Relaxed structures from a DFT study of RuCp2 adsorbed on bare RuO2(110)

They can include metastable forms and reference structures, such as a clean host or a free molecule. Learned potentials proposed many of the starting structures, and made any amorphous part.

A slab (C10H10O72Ru37, net moment 10.2 μB), relaxed in r2SCAN+rVV10 with the first 36 atoms held:
129
Lattice="11.253 0 0 -4.1649 10.4539 0 0 0 30" pbc="T T F"
O 0 0 5
O 8.683 1.742 5
O 6.114 3.484 5
O 3.544 5.227 5
O 0.975 6.969 5
O -1.594 8.711 5
O 2.367 0.725 6.229
Ru 4.341 0.871 6.229
Ru 9.967 0.871 6.229
O 6.316 1.017 6.229
O -0.202 2.467 6.229
Ru 1.772 2.613 6.229
Ru 7.398 2.613 6.229
O 3.747 2.759 6.229
O 8.481 4.21 6.229
Ru -0.797 4.356 6.229
Ru 4.829 4.356 6.229
O 1.177 4.501 6.229
O 5.911 5.952 6.229
Ru 2.26 6.098 6.229
Ru 7.886 6.098 6.229
O -1.392 6.244 6.229
O 3.342 7.694 6.229
Ru -0.31 7.84 6.229
Ru 5.316 7.84 6.229
O 7.29 7.986 6.229
O 0.773 9.436 6.229
Ru -2.879 9.582 6.229
Ru 2.747 9.582 6.229
O 4.721 9.728 6.229
O 0 0 7.457
O 8.683 1.742 7.457
O 6.114 3.484 7.457
O 3.544 5.227 7.457
O 0.975 6.969 7.457
O -1.594 8.711 7.457
O 4.345 0.874 8.101
O 1.775 2.617 8.101
O -0.796 4.361 8.101
O 7.885 6.103 8.109
O 5.322 7.841 8.108
O 2.751 9.586 8.101
Ru 5.63 0.002 9.323
Ru 3.06 1.746 9.326
Ru 0.489 3.488 9.323
Ru -2.085 5.231 9.331
Ru 6.604 6.972 9.346
Ru 4.036 8.71 9.331
Ru 0.002 0.006 9.412
O 1.977 0.149 9.378
O 6.712 1.598 9.38
Ru 8.686 1.745 9.414
O -0.594 1.893 9.369
O 4.142 3.342 9.385
Ru 6.118 3.486 9.415
O 8.091 3.632 9.373
O 1.571 5.084 9.38
Ru 3.545 5.231 9.415
O 5.521 5.375 9.383
O -0.998 6.825 9.381
Ru 0.977 6.972 9.414
O 2.95 7.118 9.373
O 7.687 8.569 9.391
Ru -1.589 8.714 9.413
O 0.384 8.86 9.37
O 5.116 10.31 9.381
O 4.345 0.872 10.564
O 1.773 2.616 10.564
O -0.8 4.358 10.565
O 7.895 6.082 10.583
O 5.298 7.842 10.582
O 2.751 9.581 10.565
O 0.002 0.039 11.335
O 8.694 1.756 11.341
O 6.128 3.482 11.338
O 3.538 5.239 11.339
O 0.985 6.983 11.342
O -1.559 8.727 11.335
Ru 4.352 0.878 12.415
Ru 1.776 2.625 12.415
Ru -0.801 4.369 12.416
O 7.302 8.003 12.441
Ru 2.761 9.584 12.416
O 5.923 5.967 12.549
Ru 7.882 6.12 12.46
Ru 5.339 7.844 12.459
O 2.389 0.756 12.619
O 6.317 0.998 12.607
O -0.188 2.503 12.626
O 3.739 2.748 12.599
O 8.497 4.239 12.647
Ru 4.834 4.362 12.63
O 1.161 4.495 12.607
O -1.397 6.237 12.62
O 3.364 7.719 12.648
O 0.801 9.463 12.626
Ru -2.87 9.597 12.609
O 4.718 9.721 12.62
Ru 9.969 0.887 12.665
Ru 7.409 2.618 12.665
Ru 2.261 6.108 12.665
Ru -0.295 7.846 12.664
O 0.005 0.01 13.758
O 8.686 1.746 13.797
O 6.107 3.46 13.76
O 3.526 5.211 13.761
O 0.978 6.972 13.797
O -1.585 8.721 13.758
H -2.84 7.25 14.736
H 6.173 8.736 14.747
C 7.42 6.868 14.962
C 6.208 7.672 14.97
C 7.09 5.588 15.524
C 5.161 6.868 15.536
H 7.762 4.751 15.638
H 4.131 7.161 15.66
C 5.707 5.595 15.863
H 5.155 4.758 16.26
Ru 6.747 7.15 17.01
H -2.091 8.562 17.826
H 6.842 9.919 17.912
C -3.024 8.194 18.223
C 7 8.914 18.27
C 7.999 6.89 18.765
C 6.006 8.058 18.84
H 8.735 6.108 18.868
H 4.971 8.313 19.009
C 6.626 6.808 19.151
H 6.142 5.953 19.596

A slab (C10H10O72Ru37, net moment 10.2 μB), relaxed in r2SCAN+rVV10 with the first 36 atoms held:
129
Lattice="11.253 0 0 -4.1649 10.4539 0 0 0 30" pbc="T T F"
O 0 0 5
O 8.683 1.742 5
O 6.114 3.484 5
O 3.544 5.227 5
O 0.975 6.969 5
O -1.594 8.711 5
O 2.367 0.725 6.229
Ru 4.341 0.871 6.229
Ru 9.967 0.871 6.229
O 6.316 1.017 6.229
O -0.202 2.467 6.229
Ru 1.772 2.613 6.229
Ru 7.398 2.613 6.229
O 3.747 2.759 6.229
O 8.481 4.21 6.229
Ru -0.797 4.356 6.229
Ru 4.829 4.356 6.229
O 1.177 4.501 6.229
O 5.911 5.952 6.229
Ru 2.26 6.098 6.229
Ru 7.886 6.098 6.229
O -1.392 6.244 6.229
O 3.342 7.694 6.229
Ru -0.31 7.84 6.229
Ru 5.316 7.84 6.229
O 7.29 7.986 6.229
O 0.773 9.436 6.229
Ru -2.879 9.582 6.229
Ru 2.747 9.582 6.229
O 4.721 9.728 6.229
O 0 0 7.457
O 8.683 1.742 7.457
O 6.114 3.484 7.457
O 3.544 5.227 7.457
O 0.975 6.969 7.457
O -1.594 8.711 7.457
O 4.337 0.868 8.101
O 1.767 2.613 8.109
O -0.796 4.35 8.109
O 7.885 6.093 8.101
O 5.314 7.837 8.101
O 2.744 9.579 8.101
Ru 3.052 1.744 9.331
Ru 0.485 3.481 9.346
Ru -2.079 5.223 9.331
Ru 6.6 6.965 9.323
Ru 4.029 8.708 9.326
Ru 1.459 10.451 9.323
O 1.973 0.144 9.381
O 6.705 1.593 9.37
Ru 8.678 1.739 9.413
O -0.598 1.884 9.392
O 4.139 3.336 9.373
Ru 6.112 3.481 9.413
O 8.087 3.628 9.381
O 1.568 5.079 9.384
Ru 3.544 5.223 9.415
O 5.519 5.369 9.379
O -1.002 6.822 9.373
Ru 0.971 6.967 9.415
O 2.947 7.111 9.385
O 7.683 8.56 9.369
Ru -1.597 8.709 9.413
O 0.377 8.856 9.379
O 5.112 10.305 9.378
Ru 7.088 10.448 9.412
O 4.338 0.873 10.565
O 1.79 2.612 10.584
O -0.805 4.371 10.584
O 7.89 6.095 10.565
O 5.317 7.838 10.564
O 2.744 9.582 10.564
O 8.649 1.728 11.335
O 6.105 3.471 11.341
O 3.552 5.215 11.338
O 0.961 6.972 11.338
O -1.604 8.698 11.341
O 7.088 10.416 11.335
Ru 4.328 0.871 12.416
O -0.212 2.452 12.446
Ru 7.891 6.085 12.416
Ru 5.314 7.829 12.415
Ru 2.737 9.576 12.415
Ru 1.751 2.61 12.46
Ru -0.792 4.334 12.461
O 2.372 0.734 12.622
Ru 9.959 0.857 12.609
O 6.288 0.992 12.625
O 3.726 2.735 12.647
O 8.488 4.217 12.622
O 1.167 4.487 12.551
O 5.93 5.959 12.607
Ru 2.257 6.093 12.628
O -1.407 6.216 12.647
O 3.35 7.707 12.597
O 7.278 7.951 12.625
O 0.772 9.456 12.606
O 4.701 9.698 12.617
Ru 7.384 2.608 12.665
Ru 4.83 4.346 12.665
Ru -0.319 7.837 12.664
Ru -2.879 9.567 12.665
O 8.674 1.732 13.758
O 6.112 3.482 13.797
O 3.566 5.245 13.759
O 0.984 6.997 13.758
O -1.596 8.708 13.797
O 7.083 10.441 13.758
H 0.898 1.701 14.769
H 9.925 3.206 14.763
C 0.873 2.766 14.982
C -0.33 3.581 14.978
C 1.936 3.57 15.521
C 0.019 4.868 15.514
H 2.965 3.269 15.637
H -0.643 5.713 15.624
C 1.406 4.854 15.835
H 1.971 5.691 16.21
Ru 0.37 3.332 17.023
H 9.157 2.08 17.944
H 0.137 0.581 17.96
C 0.056 1.598 18.31
C 10.126 2.392 18.302
C 1.122 2.396 18.833
C -0.798 3.684 18.82
H -1.479 4.511 18.941
H 2.144 2.079 18.967
C 0.592 3.684 19.154
H 1.144 4.512 19.57

A slab (C10H10O72Ru37, net moment 10.2 μB), relaxed in r2SCAN+rVV10 with the first 36 atoms held:
129
Lattice="11.253 0 0 -4.1649 10.4539 0 0 0 30" pbc="T T F"
O 0 0 5
O 8.683 1.742 5
O 6.114 3.484 5
O 3.544 5.227 5
O 0.975 6.969 5
O -1.594 8.711 5
O 2.367 0.725 6.229
Ru 4.341 0.871 6.229
Ru 9.967 0.871 6.229
O 6.316 1.017 6.229
O -0.202 2.467 6.229
Ru 1.772 2.613 6.229
Ru 7.398 2.613 6.229
O 3.747 2.759 6.229
O 8.481 4.21 6.229
Ru -0.797 4.356 6.229
Ru 4.829 4.356 6.229
O 1.177 4.501 6.229
O 5.911 5.952 6.229
Ru 2.26 6.098 6.229
Ru 7.886 6.098 6.229
O -1.392 6.244 6.229
O 3.342 7.694 6.229
Ru -0.31 7.84 6.229
Ru 5.316 7.84 6.229
O 7.29 7.986 6.229
O 0.773 9.436 6.229
Ru -2.879 9.582 6.229
Ru 2.747 9.582 6.229
O 4.721 9.728 6.229
O 0 0 7.457
O 8.683 1.742 7.457
O 6.114 3.484 7.457
O 3.544 5.227 7.457
O 0.975 6.969 7.457
O -1.594 8.711 7.457
O 4.344 0.874 8.1
O 1.773 2.619 8.102
O -0.798 4.36 8.109
O 7.892 6.098 8.109
O 5.321 7.843 8.101
O 2.749 9.585 8.101
Ru 5.629 0.003 9.326
Ru 3.058 1.745 9.323
Ru 0.484 3.488 9.333
Ru -2.079 5.228 9.347
Ru 6.605 6.967 9.33
Ru 4.035 8.713 9.323
Ru 0.003 0.002 9.413
O 1.976 0.15 9.369
O 6.711 1.599 9.384
Ru 8.687 1.744 9.415
O -0.593 1.889 9.374
O 4.14 3.341 9.379
Ru 6.114 3.488 9.415
O 8.09 3.632 9.384
O 1.571 5.082 9.382
Ru 3.546 5.229 9.414
O 5.519 5.375 9.373
O -0.997 6.826 9.392
Ru 0.98 6.972 9.413
O 2.954 7.117 9.37
O 7.685 8.567 9.38
Ru -1.594 8.717 9.413
O 0.382 8.86 9.378
O 5.117 10.309 9.379
O 4.342 0.873 10.564
O 1.769 2.615 10.565
O -0.79 4.339 10.587
O 7.869 6.099 10.581
O 5.32 7.837 10.565
O 2.749 9.583 10.564
O 0.011 0.011 11.341
O 8.697 1.739 11.338
O 6.106 3.496 11.339
O 3.554 5.238 11.341
O 1.009 6.983 11.335
O -1.595 8.748 11.335
Ru 4.344 0.881 12.415
Ru 1.768 2.625 12.416
O -1.384 6.259 12.449
Ru 5.33 7.84 12.416
Ru 2.756 9.588 12.415
Ru -0.803 4.376 12.468
Ru 7.907 6.1 12.454
O 2.38 0.759 12.626
O 6.307 1.004 12.596
O -0.187 2.494 12.647
Ru 7.401 2.617 12.629
O 3.729 2.751 12.608
O 8.49 4.224 12.554
O 1.172 4.493 12.622
O 5.933 5.974 12.647
O 3.37 7.719 12.624
Ru -0.302 7.853 12.61
O 7.287 7.976 12.623
O 0.793 9.466 12.617
O 4.721 9.707 12.604
Ru 9.978 0.872 12.662
Ru 4.829 4.364 12.666
Ru 2.275 6.102 12.664
Ru -2.88 9.596 12.666
O 0.001 0 13.796
O 8.672 1.71 13.755
O 6.094 3.467 13.762
O 3.548 5.229 13.797
O 0.985 6.979 13.757
O -1.59 8.722 13.76
H -0.209 5.46 14.756
H -2.423 6.981 14.804
C -1.208 5.087 14.968
C 8.852 5.916 15.014
C 9.69 3.793 15.489
C 7.789 5.112 15.546
H -0.908 2.939 15.572
H 6.764 5.421 15.683
C 8.308 3.816 15.828
H 7.739 2.978 16.195
Ru -1.874 5.298 17.032
H 0.622 6.495 17.947
H -1.589 8.024 18.029
C -0.346 6.188 18.311
C -1.517 6.998 18.353
C -0.686 4.889 18.804
H -0.014 4.051 18.897
C 8.666 6.203 18.872
H 7.65 6.53 19.027
C 9.182 4.901 19.157
H 8.624 4.072 19.562

A slab (C10H10O72Ru37, net moment 10.2 μB), relaxed in r2SCAN+rVV10 with the first 36 atoms held:
129
Lattice="11.253 0 0 -4.1649 10.4539 0 0 0 30" pbc="T T F"
O 0 0 5
O 8.683 1.742 5
O 6.114 3.484 5
O 3.544 5.227 5
O 0.975 6.969 5
O -1.594 8.711 5
O 2.367 0.725 6.229
Ru 4.341 0.871 6.229
Ru 9.967 0.871 6.229
O 6.316 1.017 6.229
O -0.202 2.467 6.229
Ru 1.772 2.613 6.229
Ru 7.398 2.613 6.229
O 3.747 2.759 6.229
O 8.481 4.21 6.229
Ru -0.797 4.356 6.229
Ru 4.829 4.356 6.229
O 1.177 4.501 6.229
O 5.911 5.952 6.229
Ru 2.26 6.098 6.229
Ru 7.886 6.098 6.229
O -1.392 6.244 6.229
O 3.342 7.694 6.229
Ru -0.31 7.84 6.229
Ru 5.316 7.84 6.229
O 7.29 7.986 6.229
O 0.773 9.436 6.229
Ru -2.879 9.582 6.229
Ru 2.747 9.582 6.229
O 4.721 9.728 6.229
O 0 0 7.457
O 8.683 1.742 7.457
O 6.114 3.484 7.457
O 3.544 5.227 7.457
O 0.975 6.969 7.457
O -1.594 8.711 7.457
O 4.34 0.867 8.1
O 1.77 2.61 8.101
O -0.802 4.353 8.101
O 7.88 6.098 8.109
O 5.317 7.835 8.109
O 2.746 9.577 8.102
Ru 3.055 1.739 9.326
Ru 0.484 3.482 9.323
Ru 9.166 5.228 9.33
Ru 6.598 6.967 9.346
Ru 4.035 8.707 9.333
Ru 1.461 10.45 9.323
O 1.972 0.142 9.384
O 6.708 1.591 9.369
Ru 8.681 1.74 9.413
O -0.598 1.887 9.379
O 4.137 3.335 9.378
Ru 6.113 3.478 9.413
O 8.087 3.628 9.38
O 1.565 5.078 9.37
Ru 3.539 5.224 9.413
O 5.516 5.369 9.392
O -1 6.82 9.373
Ru 0.973 6.966 9.414
O 2.948 7.113 9.382
O 7.682 8.563 9.383
Ru -1.595 8.707 9.415
O 0.379 8.854 9.379
O 5.112 10.307 9.374
Ru 7.085 10.452 9.414
O 4.342 0.868 10.564
O 1.77 2.613 10.564
O -0.801 4.358 10.565
O 7.903 6.096 10.581
O 5.309 7.856 10.587
O 2.75 9.58 10.565
O 11.24 0.003 11.338
O 8.673 1.73 11.341
O 6.114 3.447 11.335
O 3.51 5.212 11.335
O 0.965 6.957 11.342
O -1.587 8.699 11.339
Ru 4.34 0.86 12.415
Ru 1.763 2.607 12.415
Ru -0.811 4.355 12.416
O 5.903 5.936 12.448
Ru 2.751 9.57 12.416
Ru 7.865 6.095 12.454
Ru 5.322 7.819 12.467
O 2.377 0.737 12.597
O 6.304 0.982 12.626
O -0.202 2.487 12.605
O 3.726 2.729 12.617
O 8.485 4.219 12.623
Ru 4.821 4.342 12.61
O 1.149 4.476 12.624
O -1.414 6.221 12.647
O 3.347 7.702 12.622
O 7.282 7.971 12.553
O 0.79 9.444 12.608
Ru -2.882 9.578 12.629
O 4.706 9.701 12.647
Ru 9.959 0.869 12.662
Ru 7.399 2.599 12.666
Ru 2.244 6.093 12.664
Ru -0.31 7.831 12.667
O 0.011 0.031 13.756
O 8.683 1.741 13.797
O 6.109 3.473 13.76
O 3.534 5.216 13.757
O 0.971 6.966 13.797
O -1.575 8.727 13.762
H 4.732 6.737 14.748
H 6.945 5.215 14.799
C 6.922 6.281 15.011
C 5.73 7.11 14.962
C 6.082 8.402 15.489
C 7.983 7.083 15.551
H 5.427 9.255 15.572
H -2.246 6.773 15.692
C 7.463 8.377 15.835
H -3.222 9.214 16.208
Ru 6.384 6.891 17.029
H 3.889 5.672 17.913
H 6.112 4.161 18.019
C 6.028 5.186 18.344
C 4.851 5.986 18.289
C 5.174 7.287 18.788
C 7.085 5.99 18.876
H 4.494 8.12 18.874
H 8.102 5.672 19.042
C 6.554 7.287 19.156
H 7.101 8.121 19.568

A slab (C10H10O72Ru37, net moment 10.2 μB), relaxed in r2SCAN+rVV10 with the first 36 atoms held:
129
Lattice="11.253 0 0 -4.1649 10.4539 0 0 0 30" pbc="T T F"
O 0 0 5
O 8.683 1.742 5
O 6.114 3.484 5
O 3.544 5.227 5
O 0.975 6.969 5
O -1.594 8.711 5
O 2.367 0.725 6.229
Ru 4.341 0.871 6.229
Ru 9.967 0.871 6.229
O 6.316 1.017 6.229
O -0.202 2.467 6.229
Ru 1.772 2.613 6.229
Ru 7.398 2.613 6.229
O 3.747 2.759 6.229
O 8.481 4.21 6.229
Ru -0.797 4.356 6.229
Ru 4.829 4.356 6.229
O 1.177 4.501 6.229
O 5.911 5.952 6.229
Ru 2.26 6.098 6.229
Ru 7.886 6.098 6.229
O -1.392 6.244 6.229
O 3.342 7.694 6.229
Ru -0.31 7.84 6.229
Ru 5.316 7.84 6.229
O 7.29 7.986 6.229
O 0.773 9.436 6.229
Ru -2.879 9.582 6.229
Ru 2.747 9.582 6.229
O 4.721 9.728 6.229
O 0 0 7.457
O 8.683 1.742 7.457
O 6.114 3.484 7.457
O 3.544 5.227 7.457
O 0.975 6.969 7.457
O -1.594 8.711 7.457
O 4.337 0.867 8.103
O 1.77 2.61 8.105
O -0.798 4.349 8.103
O 7.883 6.093 8.101
O 5.313 7.835 8.101
O 2.744 9.577 8.101
Ru 3.053 1.74 9.334
Ru 0.488 3.48 9.335
Ru 9.17 5.224 9.325
Ru 6.599 6.965 9.325
Ru 4.029 8.707 9.326
Ru 1.46 10.452 9.325
O 1.972 0.142 9.386
O 6.707 1.593 9.372
Ru 8.68 1.738 9.415
O -0.597 1.883 9.386
O 4.138 3.335 9.377
Ru 6.112 3.48 9.416
O 8.087 3.627 9.383
O 1.568 5.078 9.377
Ru 3.542 5.222 9.416
O 5.516 5.368 9.385
O -1.002 6.819 9.372
Ru 0.972 6.965 9.416
O 2.946 7.111 9.385
O 7.682 8.56 9.373
Ru -1.597 8.706 9.415
O 0.377 8.854 9.383
O 5.11 10.304 9.373
Ru 7.085 10.448 9.412
O 4.346 0.874 10.565
O 1.779 2.622 10.581
O -0.795 4.36 10.565
O 7.886 6.097 10.566
O 5.316 7.839 10.566
O 2.746 9.582 10.566
O 8.666 1.726 11.34
O 6.106 3.467 11.344
O 3.534 5.21 11.342
O 0.962 6.955 11.344
O -1.603 8.688 11.34
O 7.07 10.425 11.335
Ru 4.34 0.859 12.42
Ru -0.806 4.348 12.42
Ru 7.881 6.089 12.418
Ru 5.309 7.829 12.417
Ru 2.741 9.573 12.418
O 2.367 0.727 12.534
O -0.199 2.466 12.533
Ru 1.764 2.6 12.453
Ru 9.963 0.86 12.645
O 6.3 0.988 12.633
O 3.729 2.725 12.635
O 8.487 4.219 12.606
O 1.154 4.472 12.634
O 5.918 5.96 12.602
O -1.413 6.217 12.633
O 3.348 7.702 12.602
O 7.27 7.955 12.631
O 0.78 9.445 12.606
Ru -2.886 9.572 12.645
O 4.702 9.697 12.632
Ru 7.396 2.604 12.665
Ru 4.823 4.344 12.655
Ru 2.252 6.087 12.654
Ru -0.317 7.833 12.665
O 0.007 0.007 13.764
O 8.694 1.744 13.776
O 6.121 3.49 13.78
O 3.544 5.225 13.772
O 0.978 6.977 13.779
O -1.597 8.72 13.777
H -0.383 3.053 14.547
H 2.955 0.742 14.562
H 4.391 2.976 15.242
H 1.17 5.197 15.259
C 3.113 1.151 15.547
C -0.071 3.343 15.537
C 3.85 2.324 15.909
C 0.752 4.452 15.916
Ru 1.755 2.592 16.521
C 2.575 0.568 16.73
H 10.209 1.734 16.736
C -0.43 2.62 16.71
H -2.194 10.129 16.769
C 3.773 2.456 17.325
C 0.89 4.415 17.333
C 2.982 1.377 17.832
C 0.167 3.284 17.824
H 4.225 3.242 17.91
H 1.452 5.117 17.929
H 2.732 1.209 18.869
H 0.091 2.981 18.857

A slab (C10H10O72Ru37, net moment 5.5 μB), relaxed in rev-vdW-DF2 with the first 36 atoms held:
129
Lattice="11.316 0 0 -4.1882 10.5124 0 0 0 30.168" pbc="T T F"
O 0 0 5.028
O 8.732 1.752 5.028
O 6.148 3.503 5.028
O 3.564 5.256 5.028
O 0.981 7.008 5.028
O -1.603 8.76 5.028
O 2.38 0.729 6.264
Ru 4.365 0.876 6.264
Ru 10.023 0.876 6.264
O 6.351 1.023 6.264
O -0.203 2.481 6.264
Ru 1.782 2.628 6.264
Ru 7.439 2.628 6.264
O 3.768 2.775 6.264
O 8.528 4.234 6.264
Ru -0.802 4.38 6.264
Ru 4.856 4.38 6.264
O 1.184 4.526 6.264
O 5.944 5.985 6.264
Ru 2.273 6.132 6.264
Ru 7.93 6.132 6.264
O -1.4 6.279 6.264
O 3.361 7.737 6.264
Ru -0.312 7.884 6.264
Ru 5.346 7.884 6.264
O 7.331 8.031 6.264
O 0.777 9.489 6.264
Ru -2.895 9.636 6.264
Ru 2.762 9.636 6.264
O 4.747 9.783 6.264
O 0 0 7.499
O 8.732 1.752 7.499
O 6.148 3.503 7.499
O 3.564 5.256 7.499
O 0.981 7.008 7.499
O -1.603 8.76 7.499
O 4.362 0.873 8.159
O 1.777 2.626 8.165
O -0.801 4.374 8.165
O 7.929 6.127 8.159
O 5.344 7.88 8.157
O 2.759 9.633 8.157
O 1.979 0.137 9.433
O 6.748 1.61 9.421
Ru 3.07 1.753 9.379
O -0.606 1.887 9.44
O 4.167 3.362 9.423
Ru 0.488 3.501 9.389
O 8.127 3.641 9.433
O 1.582 5.114 9.429
Ru -2.091 5.253 9.379
O 5.543 5.392 9.431
O -1.003 6.867 9.423
Ru 6.637 7.004 9.372
O 2.958 7.143 9.434
O 7.731 8.616 9.42
Ru 4.052 8.757 9.373
O 0.374 8.897 9.431
O 5.145 10.37 9.425
Ru 1.467 10.51 9.372
Ru 8.727 1.749 9.453
Ru 6.147 3.501 9.456
Ru 3.563 5.252 9.454
Ru 0.977 7.006 9.454
Ru -1.606 8.757 9.456
Ru 7.127 10.506 9.453
O 4.362 0.877 10.602
O 1.798 2.628 10.617
O -0.808 4.394 10.616
O 7.933 6.129 10.602
O 5.346 7.881 10.599
O 2.76 9.634 10.599
O 8.697 1.734 11.383
O 6.135 3.489 11.39
O 3.565 5.24 11.384
O 0.965 7.003 11.384
O -1.613 8.742 11.39
O 7.125 10.473 11.383
Ru 4.347 0.865 12.48
O -0.218 2.459 12.479
Ru 1.752 2.619 12.519
Ru -0.799 4.348 12.517
Ru 7.928 6.11 12.48
Ru 5.339 7.866 12.474
Ru 2.748 9.622 12.474
O 2.381 0.739 12.632
O 6.318 0.985 12.638
O 8.538 4.236 12.632
O 1.168 4.503 12.582
O 5.96 5.99 12.617
O 3.368 7.749 12.612
O 7.31 7.985 12.638
O 0.775 9.505 12.617
O 4.721 9.744 12.626
Ru 10.01 0.855 12.655
Ru 7.428 2.61 12.698
O 3.736 2.737 12.667
Ru 4.846 4.362 12.697
Ru 2.264 6.12 12.673
O -1.423 6.235 12.666
Ru -0.325 7.868 12.698
Ru -2.907 9.618 12.698
O 8.732 1.739 13.794
O 6.145 3.498 13.803
O 3.579 5.28 13.783
O 0.997 7.029 13.784
O -1.608 8.754 13.803
O 7.117 10.508 13.793
H 0.917 1.696 14.799
H 9.991 3.198 14.805
C 0.894 2.773 15.003
C -0.32 3.584 15.01
C 1.954 3.579 15.561
C 0.022 4.869 15.57
H 2.993 3.28 15.675
H -0.651 5.714 15.693
C 1.414 4.859 15.894
H 1.978 5.7 16.285
Ru 0.383 3.307 17.06
H 9.372 1.736 17.893
H 0.481 0.548 18.041
C 10.279 2.186 18.289
C 0.244 1.557 18.369
C -0.908 3.522 18.799
C 1.17 2.5 18.928
H 9.61 4.256 18.876
H 2.225 2.323 19.119
C 0.455 3.714 19.199
H 0.873 4.619 19.631

A slab (C10H10O72Ru37, net moment 7.8 μB), relaxed in vdW-DF2 with the first 36 atoms held:
129
Lattice="11.6063 0 0 -4.2956 10.7821 0 0 0 30.942" pbc="T T F"
O 0 0 5.157
O 8.956 1.797 5.157
O 6.306 3.593 5.157
O 3.655 5.391 5.157
O 1.006 7.188 5.157
O -1.644 8.985 5.157
O 2.441 0.748 6.425
Ru 4.477 0.898 6.425
Ru 10.28 0.898 6.425
O 6.514 1.049 6.425
O -0.208 2.545 6.425
Ru 1.828 2.695 6.425
Ru 7.63 2.695 6.425
O 3.865 2.846 6.425
O 8.747 4.342 6.425
Ru -0.822 4.493 6.425
Ru 4.981 4.493 6.425
O 1.214 4.642 6.425
O 6.097 6.139 6.425
Ru 2.331 6.29 6.425
Ru 8.134 6.29 6.425
O -1.436 6.44 6.425
O 3.447 7.936 6.425
Ru -0.32 8.086 6.425
Ru 5.483 8.086 6.425
O 7.519 8.237 6.425
O 0.797 9.732 6.425
Ru -2.969 9.883 6.425
Ru 2.833 9.883 6.425
O 4.869 10.034 6.425
O 0 0 7.691
O 8.956 1.797 7.691
O 6.306 3.593 7.691
O 3.655 5.391 7.691
O 1.006 7.188 7.691
O -1.644 8.985 7.691
O 4.475 0.899 8.369
O 1.826 2.696 8.373
O -0.82 4.49 8.372
O 8.134 6.288 8.368
O 5.482 8.086 8.367
O 2.832 9.883 8.367
Ru 5.802 0 9.618
Ru 3.15 1.8 9.625
Ru 0.504 3.592 9.631
Ru -2.146 5.39 9.62
Ru 6.808 7.187 9.618
Ru 4.157 8.985 9.619
O 2.033 0.146 9.674
O 6.921 1.65 9.669
Ru 8.953 1.797 9.699
O -0.618 1.941 9.68
O 4.272 3.447 9.672
Ru 6.306 3.594 9.699
O 8.339 3.74 9.672
O 1.622 5.245 9.677
Ru 3.656 5.39 9.7
O 5.689 5.536 9.672
O -1.029 7.042 9.67
Ru 1.003 7.189 9.7
O 3.037 7.333 9.675
O 7.928 8.837 9.669
Ru -1.645 8.985 9.7
O 0.388 9.132 9.672
O 5.277 10.636 9.673
Ru -4.295 10.78 9.699
O 4.476 0.9 10.886
O 1.835 2.695 10.902
O -0.826 4.499 10.891
O 8.135 6.289 10.885
O 5.484 8.086 10.882
O 2.831 9.884 10.883
O 8.941 1.794 11.677
O 6.303 3.59 11.68
O 3.659 5.387 11.677
O 0.998 7.192 11.678
O -1.647 8.981 11.68
O 7.313 10.768 11.676
Ru 4.472 0.9 12.804
Ru 1.816 2.696 12.839
Ru -0.82 4.486 12.818
Ru 8.135 6.285 12.804
Ru 5.483 8.084 12.801
Ru 2.829 9.883 12.802
O -0.208 2.556 12.902
O 1.197 4.625 12.946
O 2.457 0.768 12.983
Ru 10.277 0.894 12.997
O 6.489 1.024 12.978
Ru 7.623 2.695 13.043
O 3.847 2.819 12.993
O 8.763 4.364 12.983
Ru 4.984 4.489 13.036
O 6.119 6.16 12.969
Ru 2.328 6.291 13.007
O -1.456 6.414 12.99
O 3.461 7.96 12.957
Ru -0.325 8.088 13.044
O 7.504 8.206 12.975
O 0.807 9.762 12.973
Ru -2.968 9.877 13.038
O 4.851 10.008 12.961
O 8.944 1.79 14.149
O 3.674 5.409 14.138
O 1.007 7.206 14.149
O 7.309 10.774 14.141
O 6.306 3.594 14.181
O -1.646 8.984 14.182
H 1.243 1.552 15.629
H 10.416 2.712 15.688
C 1.058 2.606 15.771
C -0.248 3.217 15.836
C 2.039 3.635 16.032
H 3.109 3.507 16.052
C -0.064 4.622 16.091
C 1.343 4.87 16.235
H -0.845 5.362 16.185
H 1.798 5.831 16.404
Ru 0.712 3.429 17.854
H 10.378 1.724 19.346
H 1.357 0.94 19.364
C 0.999 1.944 19.527
C -0.374 2.359 19.516
C 1.812 3.098 19.794
C -0.41 3.772 19.771
H -1.296 4.382 19.832
H 2.887 3.11 19.874
C 0.941 4.228 19.948
H 1.246 5.239 20.163
